Relaxed structures: bilayer TiOCl

The layers stand free in vacuum.

One layer alone (2 Cl, 2 O and 2 Ti atoms), relaxed in r2SCAN+rVV10:
6
Lattice="3.4429 0 0 0 3.7661 0 0 0 29.16" pbc="T T F"
Cl 0 1.883 15.893
Ti 1.721 1.883 17.583
O 1.721 0 18.101
O 0 1.883 18.931
Ti 0 0 19.448
Cl 1.721 0 21.137
